Relaxed structures from a DFT study of Ge on Ti's site at the I2 stacking fault on (0001) in Ti (P63/mmc)

They can include metastable forms and reference structures, such as a clean host or a free molecule. Learned potentials proposed many of the starting structures, and made any amorphous part.

A guest at one site (GeTi119), relaxed in r2SCAN:
120
Lattice="8.8077 -5.0851 0 0 10.1703 0 -1.468 -0.8475 23.2781" pbc="T T T"
Ti 5.886 -3.399 2.276
Ti 1.478 -0.854 2.29
Ti 7.322 -0.858 2.284
Ti 4.404 -0.828 2.285
Ti -0.001 1.707 2.29
Ti 2.92 1.686 2.276
Ti 5.888 1.684 2.284
Ti 1.485 4.228 2.285
Ti 7.328 4.231 2.291
Ti 4.403 4.257 2.284
Ti -0.001 6.797 2.276
Ti 2.918 6.77 2.284
Ti 4.394 -2.538 4.574
Ti 7.343 -2.545 4.613
Ti -0.001 0 4.61
Ti 2.931 -0.002 4.614
Ti 5.871 0 4.625
Ti 1.464 2.54 4.614
Ti 4.412 2.547 4.573
Ti 7.339 2.546 4.613
Ti -0.001 5.075 4.574
Ti 2.935 5.085 4.625
Ti 5.875 5.083 4.613
Ti 1.467 7.632 4.613
Ti 5.811 -3.357 6.892
Ti 4.379 -0.858 6.93
Ti 7.358 -0.865 6.93
Ti 2.996 1.73 6.892
Ti 5.875 1.72 6.93
Ti 1.447 4.221 6.93
Ti 4.427 4.228 6.93
Ti 7.388 4.266 6.95
Ti -0.002 6.71 6.892
Ti 2.93 6.805 6.93
Ti 1.416 -0.819 6.95
Ti -0.002 1.636 6.95
Ti 7.355 -2.584 9.25
Ti 4.403 -2.543 9.277
Ge 0 0 9.287
Ti 2.889 0.005 9.25
Ti 5.871 -0.001 9.255
Ti 1.449 2.5 9.25
Ti 4.402 2.542 9.277
Ti 7.367 2.579 9.251
Ti -0.001 5.085 9.277
Ti 2.935 5.085 9.255
Ti 5.917 5.091 9.251
Ti 1.44 7.661 9.25
Ti 7.358 -4.248 11.584
Ti 5.909 -1.701 11.603
Ti 1.453 0.839 11.583
Ti 4.38 0.823 11.602
Ti 7.331 0.882 11.603
Ti 2.902 3.382 11.602
Ti 4.429 5.908 11.603
Ti 1.481 5.968 11.603
Ti 0.001 8.497 11.584
Ti 2.995 -1.728 11.658
Ti 5.816 3.358 11.658
Ti 0.001 3.458 11.658
Ti 5.89 -3.4 13.92
Ti 1.464 -0.844 13.922
Ti 0.001 1.689 13.922
Ti 2.92 1.686 13.923
Ti 7.346 4.241 13.925
Ti 0.001 6.801 13.92
Ti 4.416 -0.852 13.954
Ti 7.34 -0.834 13.957
Ti 5.863 1.688 13.954
Ti 4.393 4.233 13.954
Ti 1.47 4.251 13.954
Ti 2.947 6.774 13.957
Ti 7.343 -4.234 16.267
Ti 2.931 -1.687 16.288
Ti 5.868 -1.7 16.277
Ti 1.464 0.845 16.267
Ti 4.406 0.848 16.277
Ti 7.344 0.853 16.276
Ti 0.005 3.382 16.288
Ti 2.938 3.392 16.277
Ti 5.874 3.392 16.288
Ti 1.462 5.932 16.277
Ti 4.411 5.933 16.276
Ti 0.004 8.476 16.267
Ti 5.874 -3.391 18.591
Ti 1.467 -0.846 18.597
Ti 4.404 -0.848 18.597
Ti 7.341 -0.848 18.587
Ti 0.001 1.694 18.597
Ti 2.934 1.694 18.583
Ti 5.872 1.696 18.596
Ti 1.468 4.238 18.597
Ti 4.404 4.237 18.596
Ti 7.341 4.238 18.589
Ti 0.001 6.782 18.591
Ti 2.936 6.781 18.587
Ti 7.339 -4.246 20.917
Ti 2.936 -1.704 20.921
Ti 5.879 -1.691 20.919
Ti 7.34 0.839 20.915
Ti 1.476 0.852 20.915
Ti 4.396 0.851 20.918
Ti -0.007 3.395 20.921
Ti 2.935 3.381 20.918
Ti 5.879 3.394 20.923
Ti 1.475 5.937 20.919
Ti 4.396 5.937 20.915
Ti -0.008 8.479 20.917
Ti 5.872 -3.391 23.23
Ti 1.467 -0.848 23.232
Ti 4.404 -0.848 23.235
Ti 7.339 -0.847 23.249
Ti -0.001 1.695 23.232
Ti 2.936 1.695 23.247
Ti 5.871 1.695 23.232
Ti 1.468 4.238 23.235
Ti 4.404 4.237 23.232
Ti 7.34 4.238 23.249
Ti -0.001 6.781 23.23
Ti 2.936 6.779 23.249

A guest at one site (GeTi119), relaxed in r2SCAN:
120
Lattice="8.8077 -5.0851 0 0 10.1703 0 -1.468 -0.8475 23.2781" pbc="T T T"
Ti 5.872 -3.39 2.301
Ti 7.347 -0.852 2.27
Ti 1.477 -0.839 2.294
Ti 4.394 -0.839 2.293
Ti 0.012 1.699 2.294
Ti 2.935 1.695 2.298
Ti 5.861 1.698 2.293
Ti 1.47 4.225 2.293
Ti 4.401 4.227 2.293
Ti 7.331 4.233 2.269
Ti 0 6.781 2.301
Ti 2.936 6.789 2.27
Ti 7.366 -2.551 4.597
Ti 4.397 -2.517 4.595
Ti -0.058 -0.034 4.577
Ti 5.928 -0.033 4.578
Ti 2.935 0.054 4.63
Ti 1.515 2.515 4.63
Ti 4.357 2.515 4.63
Ti 7.313 2.534 4.596
Ti 0.019 5.066 4.595
Ti 5.851 5.066 4.596
Ti 2.935 5.15 4.578
Ti 1.474 7.654 4.597
Ti 5.871 -3.39 6.917
Ti 7.38 -0.871 6.934
Ti 1.438 -0.804 6.915
Ti 4.432 -0.805 6.914
Ti 0.023 1.647 6.915
Ti 5.846 1.647 6.914
Ge 2.935 1.694 6.949
Ti 1.519 4.241 6.914
Ti 4.35 4.239 6.914
Ti 7.298 4.213 6.933
Ti -0.001 6.779 6.917
Ti 2.935 6.827 6.934
Ti 2.935 0.023 9.227
Ti 1.487 2.53 9.227
Ti 4.383 2.531 9.227
Ti 7.361 -2.574 9.264
Ti 4.42 -2.508 9.264
Ti -0.066 -0.038 9.288
Ti 5.935 -0.038 9.289
Ti 7.316 2.51 9.263
Ti 0.038 5.082 9.264
Ti 5.832 5.081 9.263
Ti 2.935 5.159 9.289
Ti 1.451 7.662 9.264
Ti 7.328 -4.242 11.625
Ti 2.936 -1.675 11.578
Ti 5.883 -1.702 11.627
Ti 1.469 0.848 11.574
Ti 4.403 0.849 11.572
Ti 7.352 0.843 11.626
Ti 0.017 3.381 11.578
Ti 2.936 3.389 11.572
Ti 5.856 3.381 11.578
Ti 1.468 5.946 11.627
Ti 4.406 5.946 11.626
Ti -0.01 8.468 11.625
Ti 1.47 -0.844 13.939
Ti 4.402 -0.841 13.939
Ti 0.003 1.695 13.939
Ti 2.938 1.696 13.923
Ti 5.868 1.693 13.939
Ti 1.472 4.233 13.939
Ti 4.4 4.235 13.939
Ti 5.873 -3.392 13.965
Ti 7.353 -0.852 13.952
Ti 7.332 4.233 13.951
Ti -0.001 6.782 13.965
Ti 2.939 6.794 13.952
Ti 7.344 -4.237 16.283
Ti 2.936 -1.693 16.276
Ti 5.871 -1.692 16.279
Ti 1.471 0.849 16.271
Ti 4.403 0.849 16.274
Ti 7.337 0.848 16.283
Ti 0.002 3.39 16.276
Ti 2.937 3.388 16.274
Ti 5.872 3.39 16.272
Ti 1.47 5.93 16.279
Ti 4.403 5.93 16.283
Ti 0.002 8.479 16.283
Ti 5.872 -3.385 18.598
Ti 7.337 -0.85 18.596
Ti 1.469 -0.842 18.594
Ti 4.407 -0.848 18.592
Ti 0.005 1.693 18.594
Ti 2.933 1.693 18.593
Ti 5.871 1.699 18.594
Ti 1.47 4.241 18.592
Ti 4.407 4.235 18.594
Ti 7.335 4.235 18.594
Ti 0.004 6.778 18.598
Ti 2.932 6.779 18.596
Ti 7.341 -4.237 20.918
Ti 2.935 -1.695 20.916
Ti 5.871 -1.694 20.927
Ti 1.469 0.848 20.924
Ti 4.404 0.849 20.917
Ti 7.34 0.848 20.919
Ti 0 3.39 20.916
Ti 2.937 3.389 20.917
Ti 5.873 3.391 20.925
Ti 1.468 5.931 20.927
Ti 4.404 5.932 20.919
Ti 0.001 8.476 20.918
Ti 2.946 -3.384 23.239
Ti 5.872 -3.402 23.24
Ti 1.468 -0.854 23.244
Ti -1.458 -0.842 23.237
Ti 4.394 -0.842 23.236
Ti -0.006 1.699 23.244
Ti 2.942 1.699 23.246
Ti 5.872 1.683 23.239
Ti -1.458 4.244 23.239
Ti 1.468 4.226 23.236
Ti 4.394 4.244 23.239
Ti -0.01 6.786 23.24

A guest at one site (GeTi119), relaxed in r2SCAN:
120
Lattice="8.8077 -5.0851 0 0 10.1703 0 -1.468 -0.8475 23.2781" pbc="T T T"
Ti 5.819 -3.36 2.261
Ti 7.344 -0.883 2.288
Ti 1.422 -0.821 2.304
Ti 4.371 -0.834 2.29
Ti 0 1.642 2.304
Ti 2.988 1.725 2.26
Ti 5.9 1.717 2.29
Ti 1.464 4.203 2.29
Ti 4.437 4.251 2.29
Ti 7.386 4.264 2.304
Ti 0 6.719 2.261
Ti 2.907 6.802 2.288
Ti 7.326 -2.6 4.594
Ti 4.376 -2.528 4.592
Ge 0 0 4.603
Ti 2.891 0.039 4.595
Ti 5.872 -0.001 4.592
Ti 1.479 2.484 4.595
Ti 4.429 2.557 4.592
Ti 7.396 2.563 4.595
Ti -0.001 5.053 4.592
Ti 2.936 5.086 4.592
Ti 5.917 5.124 4.595
Ti 1.412 7.645 4.594
Ti 5.813 -3.358 6.945
Ti 7.346 -0.883 6.917
Ti 1.421 -0.822 6.899
Ti 4.371 -0.838 6.917
Ti -0.001 1.641 6.899
Ti 2.993 1.728 6.945
Ti 5.896 1.718 6.917
Ti 1.46 4.204 6.917
Ti 4.436 4.247 6.917
Ti 7.385 4.264 6.899
Ti -0.002 6.713 6.945
Ti 2.909 6.803 6.917
Ti 5.87 -0.001 9.23
Ti 2.935 5.084 9.23
Ti 4.398 -2.54 9.268
Ti 7.345 -2.549 9.253
Ti 0 0 9.253
Ti 2.927 -0.005 9.252
Ti 1.459 2.537 9.252
Ti 4.407 2.544 9.269
Ti 7.339 2.55 9.253
Ti -0.001 5.079 9.268
Ti 5.878 5.081 9.253
Ti 1.465 7.636 9.253
Ti 7.338 -4.236 11.609
Ti 2.93 -1.69 11.613
Ti 5.871 -1.69 11.602
Ti 1.47 0.849 11.608
Ti 4.41 0.846 11.602
Ti 7.338 0.845 11.601
Ti 0.002 3.383 11.613
Ti 2.938 3.396 11.602
Ti 5.878 3.393 11.615
Ti 1.472 5.93 11.602
Ti 4.401 5.932 11.601
Ti 0 8.473 11.609
Ti 5.872 -3.388 13.945
Ti 1.468 -0.846 13.95
Ti 4.406 -0.847 13.947
Ti 7.339 -0.846 13.945
Ti 0.001 1.695 13.95
Ti 2.939 1.697 13.942
Ti 5.873 1.693 13.947
Ti 1.469 4.239 13.947
Ti 4.403 4.239 13.947
Ti 7.341 4.238 13.948
Ti 0.001 6.779 13.945
Ti 2.936 6.779 13.945
Ti 7.34 -4.241 16.283
Ti 2.938 -1.7 16.282
Ti 5.877 -1.692 16.28
Ti 4.4 0.849 16.28
Ti 7.341 0.845 16.278
Ti 1.473 0.85 16.281
Ti -0.003 3.394 16.282
Ti 2.936 3.386 16.28
Ti 5.875 3.392 16.284
Ti 1.473 5.935 16.28
Ti 4.402 5.935 16.278
Ti -0.003 8.477 16.283
Ti 5.872 -3.389 18.593
Ti 1.469 -0.847 18.594
Ti 4.404 -0.847 18.595
Ti 7.34 -0.847 18.602
Ti 0.001 1.696 18.594
Ti 2.936 1.695 18.602
Ti 5.871 1.694 18.594
Ti 1.468 4.238 18.595
Ti 4.403 4.237 18.594
Ti 7.339 4.237 18.602
Ti 0.001 6.78 18.593
Ti 2.937 6.78 18.602
Ti 7.34 -4.229 20.926
Ti 2.938 -1.684 20.925
Ti 5.862 -1.699 20.924
Ti 1.459 0.843 20.92
Ti 4.412 0.841 20.924
Ti 7.34 0.858 20.919
Ti 0.01 3.386 20.925
Ti 2.934 3.401 20.924
Ti 5.865 3.386 20.927
Ti 1.46 5.926 20.924
Ti 4.413 5.927 20.919
Ti 0.008 8.471 20.926
Ti 5.879 -3.398 23.246
Ti 1.458 -0.851 23.248
Ti 7.34 -0.859 23.229
Ti -0.008 1.688 23.248
Ti 2.946 1.701 23.23
Ti 5.874 1.704 23.247
Ti 4.413 4.235 23.247
Ti 7.341 4.238 23.25
Ti -0.003 6.79 23.246
Ti 2.926 6.786 23.229
Ti 4.404 -0.847 23.261
Ti 1.468 4.237 23.261

A guest at one site (GeTi119), relaxed in r2SCAN:
120
Lattice="8.8077 -5.0851 0 0 10.1703 0 -1.468 -0.8475 23.2781" pbc="T T T"
Ti 5.871 -3.39 2.28
Ti 7.364 -0.861 2.279
Ti 1.458 -0.789 2.279
Ti 4.413 -0.79 2.279
Ti 0.046 1.657 2.279
Ge 2.935 1.694 2.277
Ti 5.823 1.657 2.279
Ti 1.522 4.216 2.279
Ti 4.347 4.215 2.279
Ti 7.315 4.223 2.279
Ti 0 6.779 2.28
Ti 2.936 6.808 2.279
Ti 7.371 -2.557 4.584
Ti 4.399 -2.508 4.585
Ti -0.053 -0.031 4.615
Ti 5.922 -0.03 4.614
Ti 2.935 0.052 4.568
Ti 1.512 2.516 4.568
Ti 4.358 2.516 4.568
Ti 7.306 2.527 4.584
Ti 0.028 5.063 4.585
Ti 2.935 5.144 4.614
Ti 5.842 5.063 4.584
Ti 1.471 7.662 4.584
Ti 5.871 -3.391 6.9
Ti 7.347 -0.853 6.926
Ti 1.475 -0.841 6.916
Ti 4.394 -0.841 6.917
Ti 0.009 1.698 6.916
Ti 2.935 1.694 6.907
Ti 5.862 1.698 6.916
Ti 1.469 4.226 6.917
Ti 4.401 4.228 6.916
Ti 7.329 4.232 6.925
Ti -0.001 6.78 6.9
Ti 2.935 6.789 6.926
Ti 4.407 -2.547 9.257
Ti 7.335 -2.545 9.257
Ti 0.001 0.001 9.265
Ti 2.936 -0.003 9.256
Ti 5.868 0.002 9.265
Ti 1.466 2.544 9.256
Ti 4.404 2.543 9.255
Ti 7.345 2.539 9.257
Ti -0.003 5.09 9.257
Ti 2.936 5.081 9.265
Ti 5.872 5.091 9.257
Ti 1.463 7.625 9.257
Ti 7.341 -4.236 11.609
Ti 2.937 -1.695 11.609
Ti 5.873 -1.695 11.606
Ti 1.468 0.848 11.609
Ti 4.406 0.848 11.613
Ti 7.341 0.849 11.611
Ti 0.001 3.391 11.609
Ti 2.937 3.391 11.613
Ti 5.874 3.391 11.606
Ti 1.468 5.934 11.606
Ti 4.405 5.933 11.611
Ti 0.002 8.475 11.609
Ti 4.409 -0.85 13.948
Ti 7.336 -0.85 13.949
Ti 5.874 1.702 13.95
Ti 1.468 4.244 13.948
Ti 4.411 4.235 13.95
Ti 7.337 4.236 13.948
Ti 2.932 6.778 13.949
Ti 5.873 -3.384 13.95
Ti 1.47 -0.842 13.95
Ti 0.006 1.694 13.95
Ti 2.932 1.693 13.951
Ti 0.006 6.778 13.95
Ti 7.34 -4.237 16.28
Ti 2.937 -1.696 16.279
Ti 5.873 -1.694 16.29
Ti 1.469 0.848 16.289
Ti 4.405 0.849 16.28
Ti 7.341 0.848 16.282
Ti 0 3.391 16.279
Ti 2.938 3.391 16.28
Ti 5.874 3.391 16.29
Ti 1.47 5.933 16.29
Ti 4.405 5.934 16.282
Ti 0.001 8.476 16.28
Ti 5.871 -3.401 18.601
Ti 1.468 -0.857 18.602
Ti 4.394 -0.842 18.595
Ti 7.349 -0.84 18.601
Ti -0.008 1.7 18.602
Ti 2.945 1.7 18.603
Ti 5.874 1.684 18.601
Ti 1.468 4.227 18.595
Ti 4.395 4.245 18.601
Ti 7.35 4.244 18.596
Ti -0.01 6.785 18.601
Ti 2.947 6.785 18.601
Ti 7.349 -4.234 20.93
Ti 2.928 -1.688 20.93
Ti 5.882 -1.701 20.912
Ti 1.467 0.847 20.929
Ti 7.34 0.848 20.947
Ti 4.395 0.85 20.93
Ti 0.002 3.38 20.93
Ti 2.934 3.381 20.93
Ti 5.861 3.384 20.912
Ti 1.468 5.944 20.912
Ti 4.405 5.933 20.947
Ti 0.008 8.482 20.93
Ti 2.93 -3.355 23.244
Ti 5.905 -3.403 23.245
Ti 4.457 -0.879 23.215
Ti 5.838 1.682 23.245
Ti -1.441 4.215 23.244
Ti 4.376 4.215 23.245
Ti 7.285 4.206 23.214
Ti 1.467 4.299 23.215
Ti 0.006 6.815 23.245
Ti 1.467 -0.794 23.259
Ti 0.046 1.668 23.259
Ti 2.889 1.668 23.259

A guest at one site (GeTi119), relaxed in r2SCAN:
120
Lattice="8.8077 -5.0851 0 0 10.1703 0 -1.468 -0.8475 23.2781" pbc="T T T"
Ti 5.819 -3.359 2.3
Ti 7.345 -0.882 2.27
Ti 1.423 -0.822 2.256
Ti 4.371 -0.835 2.269
Ti 0 1.643 2.256
Ti 2.989 1.726 2.3
Ti 5.9 1.717 2.269
Ti 1.462 4.203 2.269
Ti 4.436 4.251 2.269
Ti 7.384 4.263 2.256
Ti 0 6.719 2.3
Ti 2.909 6.802 2.27
Ti 4.392 -2.537 4.599
Ti 7.345 -2.549 4.581
Ti 0 0 4.579
Ti 2.927 -0.003 4.58
Ti 5.87 0 4.566
Ti 1.461 2.536 4.58
Ti 4.415 2.549 4.599
Ti 7.341 2.549 4.58
Ti 0 5.072 4.599
Ti 2.935 5.084 4.566
Ti 5.878 5.083 4.58
Ti 1.465 7.636 4.581
Ti 5.88 -3.395 6.925
Ti 1.475 -0.853 6.917
Ti 7.328 -0.851 6.92
Ti 4.405 -0.837 6.92
Ti -0.001 1.704 6.917
Ti 2.926 1.689 6.924
Ti 5.879 1.687 6.92
Ti 1.477 4.234 6.92
Ti 4.4 4.248 6.92
Ti 7.331 4.232 6.916
Ti -0.001 6.79 6.925
Ti 2.927 6.772 6.92
Ti 4.405 -2.544 9.257
Ti 7.34 -2.542 9.263
Ti -0.001 -0.001 9.256
Ti 2.936 0 9.262
Ti 5.871 -0.001 9.262
Ti 1.468 2.543 9.262
Ti 4.4 2.54 9.256
Ti 7.338 2.541 9.262
Ti -0.001 5.087 9.257
Ti 2.935 5.085 9.262
Ti 5.87 5.084 9.262
Ti 1.468 7.627 9.263
Ti 7.342 -4.239 11.611
Ti 2.939 -1.697 11.612
Ti 5.872 -1.694 11.612
Ti 1.467 0.847 11.608
Ti 4.403 0.85 11.612
Ti 7.342 0.847 11.61
Ti 0 3.394 11.612
Ti 2.937 3.388 11.612
Ti 5.873 3.391 11.614
Ti 1.469 5.933 11.612
Ti 4.404 5.935 11.61
Ti -0.001 8.478 11.611
Ti 5.873 -3.39 13.95
Ti 1.469 -0.847 13.95
Ti 0.001 1.696 13.95
Ti 0.001 6.781 13.95
Ti 4.405 -0.847 13.952
Ti 7.34 -0.847 13.955
Ti 2.936 1.695 13.955
Ti 5.872 1.694 13.95
Ti 1.469 4.238 13.952
Ti 4.403 4.238 13.95
Ti 7.341 4.238 13.951
Ti 2.937 6.78 13.955
Ti 7.341 -4.231 16.289
Ti 2.938 -1.686 16.288
Ti 5.864 -1.698 16.287
Ti 1.461 0.844 16.282
Ti 4.411 0.842 16.287
Ti 7.34 0.856 16.282
Ti 0.009 3.388 16.288
Ti 2.935 3.399 16.287
Ti 5.867 3.387 16.29
Ti 1.462 5.927 16.287
Ti 4.412 5.929 16.282
Ti 0.006 8.473 16.289
Ti 5.88 -3.397 18.607
Ti 1.459 -0.85 18.607
Ti 7.34 -0.858 18.59
Ti 4.404 -0.848 18.622
Ti -0.007 1.688 18.607
Ti 2.946 1.701 18.59
Ti 5.874 1.704 18.607
Ti 1.468 4.238 18.622
Ti 4.413 4.235 18.607
Ti 7.341 4.238 18.608
Ti -0.002 6.79 18.607
Ti 2.927 6.786 18.59
Ti 7.34 -4.292 20.943
Ti 2.903 -1.682 20.928
Ti 5.877 -1.73 20.927
Ti 7.34 0.787 20.899
Ti 1.521 0.878 20.899
Ti 4.433 0.87 20.928
Ti -0.005 3.355 20.928
Ti 2.97 3.404 20.928
Ti 5.918 3.417 20.943
Ti 1.44 5.955 20.927
Ti 4.352 5.963 20.899
Ti -0.047 8.502 20.943
Ti 5.863 -3.449 23.235
Ti 7.339 -0.874 23.234
Ti 1.42 -0.809 23.235
Ti 4.404 -0.848 23.234
Ti 0.009 1.635 23.235
Ti 2.959 1.709 23.234
Ti 5.929 1.718 23.235
Ti 1.468 4.238 23.234
Ge 7.34 4.238 23.239
Ti 4.453 4.276 23.235
Ti -0.055 6.802 23.235
Ti 2.912 6.793 23.234
